Relaxed structures from a DFT study of Al on Hf's site in a stack of amorphous HfO2 between TaN(001) electrodes with 4.8 more O per nm²

They can include metastable forms and reference structures, such as a clean host or a free molecule. Learned potentials proposed many of the starting structures, and made any amorphous part.

A periodic cell (Hf57N65O126Ta65), relaxed in r2SCAN:
313
Lattice="11.2093 0 0 0 11.2093 0 -0.2153 0.2225 28.7962" pbc="T T T"
Ta 10.673 0.131 0.019
N 5.76 1.312 0.031
Ta 7.02 6.245 0.011
Ta 3.621 1.123 0.051
Ta 7.804 1.9 0.082
Ta 0.983 2.749 0.111
Ta 5.445 3.561 0.064
Ta 9.635 4.271 0.136
Ta 1.859 9.738 0.071
N 4.074 10.128 0.101
N 8.284 10.776 0.1
N 3.204 3.214 0.188
N 0.518 4.874 0.217
N 4.955 5.71 0.165
N 9.184 6.59 0.229
N 2.264 7.613 0.244
N 6.772 8.338 0.184
N 10.929 9.214 0.159
N 2.782 5.41 1.552
N 0.131 7.057 2.02
N 6.149 10.365 2.007
Ta 1.518 0.489 2.069
N 3.607 1.232 2.146
Ta 10.214 2.342 2.076
Ta 7.557 3.923 2.059
N 4.501 7.961 2.09
N 8.899 8.758 2.138
N 6.981 6.06 2.244
Ta 4.05 10.22 2.241
N 10.493 0.108 2.337
Ta 5.814 1.321 2.303
N 8.03 1.78 2.334
Ta 3.127 3.452 2.311
N 5.359 3.552 2.321
Ta 0.773 4.99 2.347
Ta 2.367 7.333 2.343
Ta 11.091 9.208 2.333
N 2.018 9.512 2.272
Ta 8.228 10.806 2.26
N 1.107 2.737 2.377
N 9.743 4.453 2.448
Ta 4.779 5.719 2.391
Ta 9.133 6.614 2.366
Ta 6.731 8.286 2.352
N 1.581 0.592 4.281
Ta 3.747 0.897 4.263
N 10.11 2.219 4.297
Ta 0.354 7.012 4.27
Ta 4.517 7.762 4.338
Ta 6.296 10.583 4.331
N 7.486 3.995 4.362
Ta 7.225 6.229 4.441
Ta 8.701 8.584 4.412
N 8.505 10.836 4.413
N 3.135 3.068 4.521
Ta 5.242 3.643 4.542
Ta 2.833 5.333 4.521
N 9.457 6.523 4.525
N 10.857 9.069 4.488
Ta 1.811 9.676 4.461
N 4.088 9.97 4.51
Ta 10.641 0.092 4.591
N 5.808 1.527 4.582
Ta 7.989 1.834 4.568
Ta 1.006 2.651 4.615
N 0.631 4.855 4.578
N 2.41 7.557 4.621
N 6.546 8.396 4.624
Ta 9.682 4.385 4.692
N 5.048 5.753 4.721
N 3.509 0.931 6.465
N 6.284 10.57 6.522
Ta 1.356 0.651 6.575
Ta 10.073 2.391 6.631
Ta 7.728 3.987 6.623
N 0.226 7.034 6.607
N 4.442 7.915 6.592
N 8.806 8.715 6.63
Ta 10.996 9.292 6.631
N 1.985 9.729 6.61
Ta 8.456 10.778 6.611
N 7.884 1.784 6.735
Ta 3.378 3.078 6.728
Ta 0.572 4.744 6.708
N 2.769 5.306 6.738
N 7.135 6.155 6.688
Ta 9.299 6.688 6.692
Ta 5.625 1.462 6.803
N 5.557 3.664 6.757
Ta 4.177 10.103 6.803
N 10.462 0.227 6.942
N 1.095 2.741 6.918
Ta 2.308 7.559 6.858
Ta 6.572 8.342 6.856
Ta 4.968 5.765 7.02
N 9.742 4.562 7.097
N 1.518 0.502 8.725
N 8.406 10.791 8.727
Ta 3.745 0.926 8.773
N 10.119 2.306 8.767
N 0.668 5.114 8.788
N 10.916 9.223 8.848
Ta 1.964 9.518 8.832
Ta 6.317 10.291 8.767
Ta 8.049 2.056 8.851
N 3.071 3.042 8.855
N 7.624 4.054 8.853
Ta 2.864 5.25 8.943
Ta 7.237 6.155 8.92
N 9.319 6.774 8.862
Ta 0.381 7.23 8.94
Ta 4.6 7.779 8.904
N 5.938 1.41 8.967
Ta 5.207 3.582 8.957
N 2.529 7.364 9.046
N 4.112 9.918 9.009
N 6.897 8.26 9.072
Ta 10.448 11.202 9.192
Ta 0.927 2.44 9.427
Ta 9.924 4.483 9.376
N 5.035 5.675 9.399
Ta 8.846 8.716 9.67
O -0.063 0.997 10.715
O 6.234 10.474 10.739
O 3.968 0.708 10.818
O 11.099 3.614 10.771
O 9.609 10.24 10.828
O 7.934 1.982 10.883
O 2.527 4.939 10.935
O 7.291 5.872 10.928
O 2.132 9.65 10.891
O 5.096 3.191 10.993
O 0.618 7.248 10.983
O 4.661 7.943 11.02
O 1.892 2.3 11.131
O 9.831 5.489 11.123
Hf 5.92 1.235 11.295
O 8.587 8.181 11.507
Hf 4.161 9.916 11.468
Hf 5.434 6.187 11.607
Hf 0.66 5.384 11.959
Hf 3.306 3.374 12.108
Hf 1.296 8.663 12.486
Hf 0.887 1.094 12.553
Hf 8.684 6.279 12.584
Hf 8.594 2.404 12.786
Hf 9.389 9.759 12.782
O 0.181 10.421 12.763
O 5.244 10.963 12.831
O 4.446 5.012 12.895
O 6.646 7.007 13.008
O 8.471 0.352 13.127
O 2.818 1.596 13.197
O 6.582 1.945 13.165
O 7.982 4.36 13.162
O 3.177 9.263 13.214
O 1.66 6.786 13.263
O 10.451 8.079 13.268
O 10.623 2.12 13.391
O 1.931 4.247 13.386
O 10.577 5.522 13.587
Hf 6.613 0.136 14.158
O 7.75 9.427 14.347
Hf 3.272 5.288 14.604
O 4.418 7.057 14.559
O 8.381 6.438 14.791
Hf 0.12 6.951 14.836
O 1.256 8.865 14.844
O 8.696 2.604 14.934
Hf 6.455 7.629 14.884
O 1.061 0.691 14.986
O 3.967 3.323 14.989
Hf 3.062 1.281 15.132
Hf 7.635 4.396 15.218
O 4.895 0.632 15.333
Hf 3.296 8.538 15.323
O 9.984 10.894 15.332
Hf 10.406 1.705 15.5
O 5.316 9.262 15.56
O 1.97 6.592 15.706
O 10.099 8.254 15.935
O 6.241 5.87 16.023
O 7.176 0.278 16.12
Hf 0.433 10.06 16.235
O 6.567 3.161 16.448
Hf 8.491 9.943 16.427
O 2.99 10.404 16.508
O 8.918 4.657 16.718
O 7.503 8.159 16.737
O 0.145 2.93 16.755
O 3.64 5.159 16.772
O 2.826 2.185 16.883
Hf 8.961 6.714 16.855
Hf 4.574 3.363 17.016
O 11.027 5.968 16.952
Hf 5.377 10.722 17.057
O 3.687 7.75 17.228
O 9.225 1.223 17.452
O 0.844 0.362 17.72
O 5.304 1.488 17.826
Hf 2.067 6.453 17.829
O 1.169 8.714 17.791
O 10.081 9.925 17.764
Hf 5.247 6.433 17.883
Hf 7.464 2.066 17.955
Hf 10.492 4.222 18.04
O 7.167 10.18 18.133
Hf 1.7 2.358 18.491
O 5.586 4.494 18.532
O 7.378 6.314 18.505
O 9.457 7.505 18.612
Hf 2.404 10.276 18.637
O 1.319 4.439 18.689
O 4.489 10.509 18.918
O 8.472 3.514 19.014
Hf 10.287 0.264 19.067
O 3.61 3.083 19.088
O 3.605 6.051 19.178
O 5.59 8 19.21
Hf 7.6 8.413 19.236
O 10.986 2.276 19.262
Hf 10.94 8.483 19.452
O 2.587 0.879 19.639
O 0.909 6.839 19.55
Hf 4.632 1.323 19.838
O 6.727 1.454 19.76
O 0.608 10.321 19.955
O 10.226 4.876 20.065
O 9.189 9.589 20.096
Hf 7.997 5.261 20.188
O 2.771 9.038 20.178
Hf 4.413 4.521 20.291
O 9.102 1.109 20.454
Hf 4.758 9.073 20.829
O 8.13 7.136 20.878
Hf 10.007 2.859 21.027
Hf 1.092 5.383 20.986
O 6.872 9.412 21.085
O 6.247 4.845 21.19
Hf 7.389 0.28 21.337
O 4.763 2.729 21.425
O 5.195 11.307 21.401
O 0.837 3.261 21.47
O 3.006 4.979 21.652
O 10.927 8.458 21.672
O 4.705 7.386 21.823
Hf 1.608 9.568 21.89
O 8.576 4.147 21.994
O 1.887 7.18 22.106
Hf 8.685 8.612 22.216
O 3.517 9.914 22.415
O -0.003 5.437 22.629
O 8.798 10.64 22.551
O 0.802 11.266 22.601
O 7.122 1.696 22.685
O 10.282 1.871 22.719
Hf 6.184 3.488 22.815
Hf 3.633 6.402 23.122
O 9.36 6.959 23.17
Hf 0.977 2.386 23.337
Hf 4.339 0.292 23.362
Hf 0.3 7.363 23.477
Hf 9.394 4.94 23.728
Hf 10.306 11.129 23.763
O 4.733 4.702 23.86
O 2.742 1.421 23.967
O 7.452 8.475 23.98
O 1.498 9.018 23.967
O 6.146 10.848 24.002
O 10.114 9.08 24.215
O 5.197 2.132 24.317
O 2.043 3.844 24.344
O 7.464 3.495 24.509
O 4.524 7.959 24.516
O 10.682 3.589 24.609
O 2.098 6.618 24.619
O 8.975 1.026 24.835
O 0.408 1.128 25.017
Hf 7.039 1.349 25.028
O 8.077 5.84 24.953
O 10.666 6.253 25.045
O 3.659 10.449 25.034
Hf 6.061 9.247 25.244
Hf 8.947 7.683 25.257
Hf 3.841 3.418 25.37
Hf 2.822 8.44 25.488
Hf 0.906 4.902 25.704
Hf 2.166 0.406 25.823
Hf 9.989 2.264 26.296
Hf 7.338 4.512 26.356
O 7.816 8.951 26.511
O 6.314 11.179 26.494
O 2.808 4.724 26.598
O 3.344 1.725 26.69
O 7.754 2.279 26.774
O 5.338 3.809 26.758
O 9.352 4.353 26.837
O 1.832 9.832 26.79
O 0.582 3.193 26.888
O 6.738 6.4 26.941
O 10.242 0.344 26.954
O 9.99 7.971 27.045
O 5.061 9.115 27.048
O 0.991 6.515 27.083
O 3.484 7.251 27.065
Ta 2.582 5.844 28.27
Ta 8.648 8.898 28.341
Ta 5.962 10.576 28.31
N 1.327 0.915 28.541
N 9.761 2.396 28.635
N 7.292 4.321 28.621
Ta -0.086 7.264 28.59
Ta 4.331 8.127 28.663

A periodic cell (Hf57N65O126Ta65), relaxed in HSE06:
313
Lattice="11.2093 0 0 0 11.2093 0 -0.2153 0.2225 28.7962" pbc="T T T"
Ta 10.747 0.167 0.037
Ta 3.621 1.134 0.088
N 5.817 1.336 0.097
Ta 7.866 1.918 0.113
Ta 1.032 2.748 0.142
Ta 5.514 3.6 0.121
Ta 7.086 6.249 0.056
Ta 1.956 9.757 0.105
N 4.13 10.166 0.145
N 8.335 10.802 0.13
N 3.263 3.21 0.208
Ta 9.728 4.263 0.164
N 5.017 5.718 0.179
N 9.234 6.554 0.247
N 6.82 8.339 0.222
N 11.044 9.251 0.179
N 0.569 4.86 0.252
N 2.322 7.629 0.272
N 2.838 5.412 1.56
N 0.176 7.036 2.028
Ta 1.625 0.5 2.102
Ta 10.262 2.355 2.106
Ta 7.537 3.904 2.088
N 4.552 7.975 2.14
N 8.966 8.745 2.052
N 6.179 10.394 2.07
N 3.716 1.247 2.172
N 10.587 0.096 2.34
N 8.106 1.747 2.28
Ta 3.167 3.459 2.311
N 5.376 3.552 2.344
N 7.027 6.107 2.286
N 2.005 9.501 2.305
Ta 4.03 10.227 2.293
Ta 8.31 10.757 2.254
Ta 5.909 1.324 2.357
N 1.152 2.751 2.399
N 9.747 4.473 2.424
Ta 0.831 5 2.365
Ta 4.827 5.741 2.41
Ta 9.179 6.636 2.397
Ta 2.398 7.326 2.368
Ta 6.807 8.363 2.36
Ta 11.113 9.146 2.367
N 1.578 0.609 4.323
Ta 3.714 0.871 4.284
N 10.101 2.211 4.326
N 7.486 3.974 4.343
Ta 0.339 7.052 4.282
Ta 4.51 7.755 4.348
Ta 7.887 1.788 4.432
Ta 8.758 8.627 4.368
Ta 6.333 10.603 4.386
N 8.551 10.859 4.403
N 3.172 3.072 4.505
Ta 5.237 3.711 4.537
Ta 2.857 5.338 4.536
Ta 7.294 6.195 4.476
N 10.903 9.115 4.536
Ta 1.847 9.692 4.501
N 4.128 9.967 4.544
Ta 10.676 0.112 4.628
N 5.719 1.552 4.582
Ta 1.055 2.678 4.639
N 0.643 4.889 4.585
N 9.481 6.553 4.565
N 2.406 7.571 4.618
N 6.587 8.367 4.604
Ta 9.696 4.399 4.674
N 5.083 5.79 4.696
N 3.538 0.94 6.492
Ta 1.401 0.697 6.612
N 7.928 1.782 6.606
Ta 10.115 2.444 6.593
Ta 7.744 3.997 6.586
N 0.262 7.046 6.636
N 4.447 7.943 6.595
N 8.807 8.735 6.61
N 1.988 9.766 6.642
N 6.313 10.595 6.558
Ta 8.482 10.789 6.589
Ta 3.384 3.088 6.704
N 5.562 3.683 6.691
Ta 0.62 4.746 6.719
N 2.783 5.327 6.747
N 7.17 6.188 6.671
Ta 9.342 6.755 6.722
Ta 10.999 9.302 6.69
Ta 5.651 1.485 6.776
Ta 6.561 8.375 6.845
Ta 4.199 10.119 6.808
N 10.489 0.264 6.913
N 1.122 2.761 6.95
Ta 2.332 7.604 6.856
N 9.767 4.615 7.027
Ta 4.979 5.8 6.982
N 1.589 0.523 8.726
Ta 8.068 2.125 8.744
N 10.142 2.331 8.717
N 8.405 10.813 8.701
Ta 3.801 0.966 8.793
N 3.125 3.06 8.834
N 7.623 4.112 8.779
N 0.681 5.093 8.809
N 9.299 6.802 8.843
Ta 6.324 10.31 8.772
N 5.981 1.451 8.942
Ta 5.26 3.644 8.899
Ta 7.197 6.166 8.885
Ta 4.607 7.817 8.915
N 10.919 9.206 8.933
Ta 1.996 9.511 8.862
Ta 2.878 5.229 8.974
Ta 0.389 7.239 8.951
N 2.536 7.35 9.025
N 4.124 9.959 9.019
N 6.871 8.27 9.056
Ta 10.398 11.155 9.091
Ta 9.9 4.464 9.306
N 5.024 5.73 9.28
Ta 0.937 2.419 9.419
Ta 8.806 8.729 9.669
O 11.119 0.946 10.605
O 7.979 2.204 10.744
O 11.055 3.535 10.769
O 6.218 10.531 10.761
O 4.053 0.784 10.884
O 5.167 3.433 10.857
O 2.66 4.934 10.908
O 7.195 5.88 10.87
O 2.207 9.594 10.925
O 9.458 10.26 10.876
O 9.741 5.391 11.044
O 0.661 7.142 10.986
O 4.688 7.87 11.04
O 1.91 2.21 11.118
Hf 6.044 1.329 11.249
O 8.525 8.081 11.441
Hf 5.303 5.957 11.548
Hf 4.236 9.911 11.525
Hf 0.687 5.228 11.907
Hf 3.433 3.094 12.214
Hf 0.82 0.936 12.424
Hf 8.626 6.239 12.501
Hf 1.338 8.507 12.488
Hf 8.784 2.58 12.582
O 0.232 10.232 12.676
O 7.492 1.082 12.831
Hf 9.372 9.592 12.791
O 5.173 2.255 12.99
O 7.858 4.313 12.997
O 4.346 4.89 13.002
O 5.247 10.781 13.031
O 6.513 6.659 13.06
O 1.863 4.062 13.209
O 10.389 7.918 13.181
O 3.174 9.134 13.237
O 10.541 1.9 13.309
O 1.627 6.577 13.33
O 2.552 1.357 13.372
O 10.507 5.372 13.455
O 7.739 8.964 14.107
Hf 5.941 0.894 14.212
O 9.436 10.832 14.413
Hf 3.006 5.23 14.533
O 4.278 6.981 14.645
O 8.523 2.618 14.702
O 8.453 6.265 14.791
Hf -0.102 6.769 14.839
Hf 6.326 7.582 14.807
O 1.209 8.597 14.82
Hf 7.451 4.34 15.036
O 0.668 0.462 15.171
O 3.347 3.229 15.16
Hf 3.297 8.577 15.319
Hf 2.539 1.236 15.383
Hf 9.985 1.419 15.44
O 4.459 0.7 15.604
O 7.064 0.169 15.747
O 5.197 9.243 15.68
O 1.651 6.189 15.833
O 10.052 8.366 15.867
Hf 8.362 9.8 15.902
O 6.157 3.109 15.979
O 6.325 5.922 16.081
O -0.108 2.878 16.248
Hf 0.402 9.839 16.171
O 2.529 10.317 16.47
O 7.397 8.119 16.632
O 10.54 5.767 16.716
O 3.768 5.165 16.769
O 9.907 10.869 16.824
O 8.422 4.373 16.861
Hf 8.634 6.522 16.9
Hf 4.33 3.248 16.98
Hf 5.516 10.788 17.072
O 2.671 2.014 17.25
O 3.521 7.678 17.232
O 8.968 1.837 17.473
Hf 10.396 3.932 17.681
Hf 2.142 6.219 17.836
O 5.431 1.602 17.857
Hf 5.267 6.427 17.86
O 0.863 8.898 17.901
O 7.254 10.218 17.918
Hf 7.238 2.792 18.062
O 0.798 0.486 18.175
O 1.26 4.345 18.393
O 5.736 4.304 18.429
O 9.454 7.627 18.396
O 7.36 6.335 18.642
Hf 10.043 0.479 18.745
Hf 2.313 10.3 18.738
O 4.465 10.632 18.813
Hf 1.7 2.309 18.981
O 5.641 8.108 19.112
Hf 7.677 8.559 19.096
O 10.874 2.461 19.153
O 3.658 3.096 19.232
O 3.759 5.943 19.168
O 8.533 3.743 19.337
O 1.012 6.792 19.505
O 9.391 9.882 19.469
Hf 10.907 8.414 19.593
Hf 4.719 1.337 19.844
O 6.803 1.655 19.797
O 2.688 0.821 19.973
O 0.759 10.088 20.135
O 2.951 9.013 20.171
O 10.332 5.032 20.331
O 9.186 1.207 20.441
Hf 4.555 4.518 20.382
Hf 8.225 5.449 20.409
O 8.475 7.419 20.77
Hf 4.858 9.088 20.804
Hf 10.042 2.973 21.004
O 7.065 9.509 20.954
Hf 1.116 5.423 21.061
Hf 7.496 0.402 21.296
O 1.007 3.225 21.276
O 6.365 4.941 21.25
O 5.328 11.305 21.377
O 4.892 2.762 21.499
O 3.109 5.04 21.657
O 10.902 8.426 21.736
O 4.822 7.432 21.846
Hf 1.715 9.531 21.894
O 8.611 4.191 22.128
O 1.921 7.235 22.13
Hf 8.653 8.628 22.402
O 3.622 9.93 22.418
O 8.935 10.643 22.429
O 0.877 11.244 22.637
O 7.214 1.709 22.735
O 10.41 1.947 22.686
O 0.145 5.382 22.777
Hf 6.311 3.525 22.862
Hf 3.738 6.44 23.157
O 9.375 6.907 23.204
Hf 4.462 0.291 23.348
Hf 1.09 2.369 23.314
Hf 0.329 7.38 23.521
Hf 10.384 11.153 23.724
O 2.833 1.369 23.914
O 4.822 4.74 23.889
Hf 9.459 4.925 23.865
O 7.445 8.441 24.041
O 1.513 9.018 24.042
O 6.247 10.854 24.056
O 10.074 9.086 24.209
O 5.289 2.152 24.36
O 2.138 3.79 24.377
O 7.564 3.503 24.573
O 2.17 6.611 24.626
O 4.57 7.948 24.558
O 10.776 3.58 24.663
O 9.059 1.036 24.83
O 0.501 1.145 24.989
O 8.126 5.848 25.045
O 3.779 10.433 25.037
Hf 7.12 1.349 25.073
O 10.715 6.279 25.102
Hf 8.979 7.679 25.346
Hf 6.087 9.282 25.344
Hf 3.939 3.439 25.418
Hf 2.873 8.431 25.527
Hf 0.995 4.905 25.717
Hf 2.266 0.393 25.77
Hf 10.078 2.277 26.313
Hf 7.398 4.506 26.434
O 2.877 4.74 26.62
O 7.855 8.943 26.561
O 6.357 11.172 26.557
O 3.384 1.716 26.695
O 7.828 2.267 26.81
O 5.412 3.816 26.799
O 1.93 9.87 26.815
O 0.659 3.201 26.92
O 9.426 4.338 26.861
O 10.331 0.367 26.977
O 6.791 6.401 27.001
O 1.036 6.498 27.125
O 3.525 7.263 27.103
O 10.047 8.005 27.082
O 5.093 9.123 27.12
Ta 2.632 5.867 28.295
Ta 8.752 8.889 28.418
Ta 6.005 10.567 28.379
N 1.363 0.91 28.604
Ta -0.044 7.29 28.64
N 9.829 2.406 28.668
N 7.379 4.33 28.665
Ta 4.363 8.118 28.733

A periodic cell (AlHf56N65O126Ta65), relaxed in HSE06:
313
Lattice="11.2093 0 0 0 11.2093 0 -0.2153 0.2225 28.7962" pbc="T T T"
Ta 10.7 0.113 0.02
Ta 7.047 6.184 0.019
Ta 3.57 1.089 0.061
N 5.778 1.294 0.094
Ta 7.832 1.887 0.099
Ta 0.983 2.724 0.132
Ta 5.476 3.549 0.081
Ta 1.904 9.72 0.081
N 4.097 10.12 0.142
N 8.287 10.752 0.124
N 3.22 3.174 0.193
Ta 9.653 4.222 0.158
N 0.507 4.831 0.248
N 4.982 5.678 0.168
N 6.783 8.287 0.214
N 10.98 9.194 0.169
N 9.197 6.533 0.256
N 2.284 7.58 0.255
N 2.799 5.368 1.546
N 0.14 7.01 2.014
Ta 1.588 0.456 2.091
Ta 10.224 2.317 2.104
Ta 7.499 3.871 2.086
N 4.512 7.931 2.126
N 8.919 8.713 2.079
N 6.142 10.342 2.073
N 3.677 1.205 2.157
N 10.547 0.057 2.321
N 8.062 1.721 2.298
Ta 3.132 3.418 2.3
N 5.34 3.513 2.339
N 6.996 6.062 2.277
Ta 2.362 7.283 2.348
N 1.968 9.458 2.296
Ta 3.997 10.183 2.282
Ta 8.261 10.734 2.251
Ta 5.87 1.276 2.353
N 1.117 2.708 2.388
N 9.706 4.424 2.437
Ta 0.778 4.962 2.36
Ta 4.794 5.698 2.412
Ta 9.145 6.596 2.393
Ta 6.764 8.31 2.353
Ta 11.074 9.12 2.352
N 1.544 0.56 4.31
Ta 3.681 0.834 4.277
N 10.08 2.182 4.329
Ta 0.327 6.976 4.266
Ta 4.487 7.711 4.345
N 7.456 3.942 4.362
Ta 8.709 8.57 4.376
Ta 6.301 10.575 4.379
N 8.514 10.812 4.398
Ta 7.88 1.761 4.48
N 3.137 3.034 4.508
Ta 2.828 5.296 4.535
Ta 7.253 6.155 4.488
N 9.454 6.504 4.546
N 10.874 9.044 4.487
Ta 1.817 9.65 4.496
N 4.096 9.924 4.526
Ta 10.637 0.062 4.601
N 5.699 1.518 4.58
Ta 1.024 2.624 4.63
Ta 5.207 3.66 4.556
N 0.611 4.82 4.583
N 2.384 7.53 4.604
N 6.545 8.334 4.596
Ta 9.656 4.354 4.69
N 5.045 5.74 4.713
N 3.502 0.899 6.472
N 6.302 10.55 6.545
Ta 1.354 0.647 6.594
Ta 10.075 2.389 6.612
Ta 7.705 3.945 6.618
N 0.216 7.012 6.609
N 4.416 7.894 6.593
N 8.787 8.682 6.612
Ta 10.96 9.276 6.608
N 1.96 9.712 6.643
Ta 8.477 10.754 6.596
N 7.897 1.744 6.684
Ta 3.356 3.042 6.715
Ta 0.562 4.704 6.709
N 2.754 5.276 6.745
N 7.133 6.13 6.693
Ta 9.309 6.677 6.696
Ta 5.624 1.433 6.776
N 5.525 3.632 6.761
Ta 2.286 7.534 6.844
Ta 6.543 8.321 6.836
Ta 4.188 10.082 6.767
N 10.466 0.219 6.918
N 1.084 2.72 6.94
Ta 4.954 5.748 7.016
N 9.719 4.55 7.057
N 1.517 0.482 8.721
N 8.406 10.765 8.695
Ta 3.752 0.918 8.757
Ta 8.028 2.036 8.832
N 10.1 2.275 8.755
N 3.083 3.037 8.842
N 7.608 4.034 8.843
N 0.656 5.098 8.766
N 9.291 6.755 8.84
N 10.915 9.194 8.831
Ta 1.95 9.475 8.833
Ta 6.308 10.259 8.752
N 5.931 1.392 8.943
Ta 2.848 5.241 8.942
Ta 7.205 6.125 8.907
Ta 0.368 7.204 8.939
Ta 4.602 7.772 8.892
Ta 5.203 3.569 8.962
N 2.52 7.343 9.032
N 6.872 8.226 9.048
N 4.09 9.906 8.961
Ta 10.456 11.18 9.17
Ta 0.909 2.427 9.425
Ta 9.91 4.454 9.356
N 5.014 5.666 9.357
Ta 8.824 8.701 9.619
O -0.064 0.975 10.685
O 11.089 3.6 10.738
O 6.216 10.461 10.717
O 3.961 0.684 10.79
O 9.592 10.22 10.779
O 7.918 1.955 10.851
O 2.511 4.925 10.908
O 7.268 5.862 10.89
O 2.123 9.614 10.876
O 5.08 3.181 10.977
O 0.603 7.233 10.976
O 4.666 7.938 11.007
O 1.877 2.294 11.122
O 9.817 5.454 11.092
Hf 5.906 1.216 11.293
O 8.578 8.149 11.433
Hf 4.147 9.913 11.468
Hf 5.421 6.171 11.601
Hf 0.646 5.377 11.976
Hf 3.279 3.37 12.13
Hf 1.258 8.659 12.492
Hf 0.868 1.092 12.562
Hf 8.689 6.271 12.561
Hf 9.319 9.739 12.728
Hf 8.575 2.403 12.777
O 0.154 10.422 12.754
O 5.23 10.978 12.817
O 4.383 5.035 12.878
O 6.64 6.887 13.017
O 6.592 1.904 13.138
O 7.979 4.377 13.13
O 8.517 0.361 13.164
O 2.816 1.572 13.179
O 10.413 8.099 13.247
O 3.138 9.28 13.201
O 10.605 2.155 13.343
O 1.883 4.24 13.346
O 1.628 6.793 13.3
O 10.559 5.557 13.561
O 7.596 9.372 14.016
Hf 6.643 11.282 14.157
Hf 3.198 5.338 14.601
O 4.378 7.085 14.576
O 8.496 6.492 14.78
Hf 6.43 7.736 14.821
O 1.042 0.772 14.936
O 8.686 2.661 14.888
O 3.897 3.33 14.949
Hf 0.005 7.018 14.883
O 1.208 8.863 14.856
Hf 3.085 1.273 15.125
Hf 7.654 4.447 15.185
Hf 3.26 8.6 15.307
O 4.945 0.659 15.374
Hf 10.42 1.809 15.479
O 5.234 9.329 15.529
O 9.989 11.007 15.515
O 1.831 6.508 15.772
O 6.384 5.998 16.042
O 10.062 8.456 15.969
O 7.267 11.325 16.124
Hf 0.5 10.17 16.249
O 6.553 3.228 16.395
O 2.795 10.466 16.407
O 7.416 8.294 16.58
O 0.19 3.087 16.671
O 8.861 4.666 16.741
O 3.802 5.229 16.654
Hf 8.666 9.931 16.74
O 2.87 2.191 16.876
Hf 8.782 6.768 16.87
Hf 4.581 3.399 16.969
O 10.84 6.124 17.007
Hf 5.497 10.743 17.077
O 3.595 7.81 17.208
O 9.271 1.51 17.397
O 0.844 0.552 17.77
O 5.395 1.53 17.813
Hf 5.183 6.476 17.821
O 1.116 8.84 17.805
Hf 1.943 6.645 17.903
Hf 7.489 2.224 17.964
Hf 10.481 4.291 18.012
O 10.145 10.313 18.066
O 7.197 10.187 18.301
O 9.295 8.013 18.376
Hf 1.751 2.46 18.471
O 5.597 4.585 18.517
O 7.467 6.369 18.545
Al 10.374 0.775 18.692
O 1.306 4.598 18.662
Hf 2.367 10.366 18.694
O 4.464 10.573 18.84
O 3.657 3.156 19.032
O 8.487 3.572 19.081
O 3.539 6.083 19.121
O 11.018 2.446 19.167
O 5.537 7.996 19.201
Hf 7.536 8.394 19.388
Hf 10.785 8.789 19.539
O 2.63 0.989 19.637
O 0.746 7.027 19.586
O 6.799 1.528 19.746
Hf 4.688 1.349 19.815
O 10.228 4.928 20.069
O 0.745 10.335 20.068
O 9.319 1.005 20.195
Hf 8.011 5.253 20.248
O 2.832 9.062 20.161
Hf 4.409 4.579 20.275
O 9.023 9.509 20.367
Hf 1.03 5.479 20.94
O 8.176 7.102 20.941
Hf 4.74 9.049 20.862
Hf 10.025 2.802 20.978
Hf 7.593 0.19 21.127
O 6.255 4.826 21.201
O 6.805 9.369 21.199
O 5.222 11.299 21.341
O 4.754 2.759 21.382
O 0.795 3.288 21.468
O 2.96 5.025 21.604
O 4.7 7.332 21.819
O 10.91 8.567 21.789
Hf 1.628 9.56 21.87
O 8.613 4.115 22
O 1.876 7.256 22.124
Hf 8.664 8.615 22.314
O 3.551 9.882 22.435
O 7.185 1.642 22.505
O 0.015 5.494 22.63
O 8.776 10.656 22.626
O 10.301 1.816 22.678
O 0.867 11.273 22.68
Hf 6.248 3.386 22.751
Hf 3.626 6.365 23.117
O 9.375 6.964 23.235
Hf 4.428 0.263 23.312
Hf 1 2.317 23.289
Hf 0.305 7.406 23.524
Hf 9.459 4.938 23.708
Hf 10.331 11.104 23.772
O 2.81 1.374 23.937
O 4.716 4.661 23.853
O 7.432 8.422 24.076
O 1.5 9.037 24.058
O 6.19 10.835 24.055
O 5.251 2.09 24.274
O 10.081 9.07 24.299
O 2.066 3.769 24.353
O 7.452 3.412 24.514
O 4.54 7.916 24.541
O 10.708 3.571 24.602
O 2.111 6.597 24.623
O 9.018 1.03 24.851
O 0.439 1.126 25.033
Hf 7.079 1.308 25.043
O 8.117 5.76 24.959
O 3.75 10.4 25.028
O 10.696 6.23 25.071
Hf 3.886 3.402 25.333
Hf 8.937 7.63 25.312
Hf 6.04 9.235 25.286
Hf 2.85 8.416 25.496
Hf 2.232 0.358 25.738
Hf 0.944 4.87 25.686
Hf 10.037 2.25 26.294
Hf 7.368 4.444 26.347
O 2.844 4.695 26.593
O 7.833 8.923 26.584
O 6.321 11.156 26.553
O 3.339 1.654 26.71
O 7.777 2.241 26.797
O 5.367 3.769 26.773
O 1.898 9.838 26.816
O 0.602 3.189 26.913
O 9.369 4.299 26.868
O 10.251 0.324 26.977
O 6.81 6.355 26.964
O 1.012 6.447 27.122
O 3.503 7.224 27.095
O 10.002 7.918 27.094
O 5.071 9.089 27.105
Ta 2.618 5.81 28.265
Ta 5.973 10.548 28.346
Ta 8.673 8.851 28.387
N 1.308 0.883 28.599
N 7.324 4.28 28.644
Ta -0.064 7.226 28.616
N 9.788 2.363 28.665
Ta 4.336 8.091 28.704
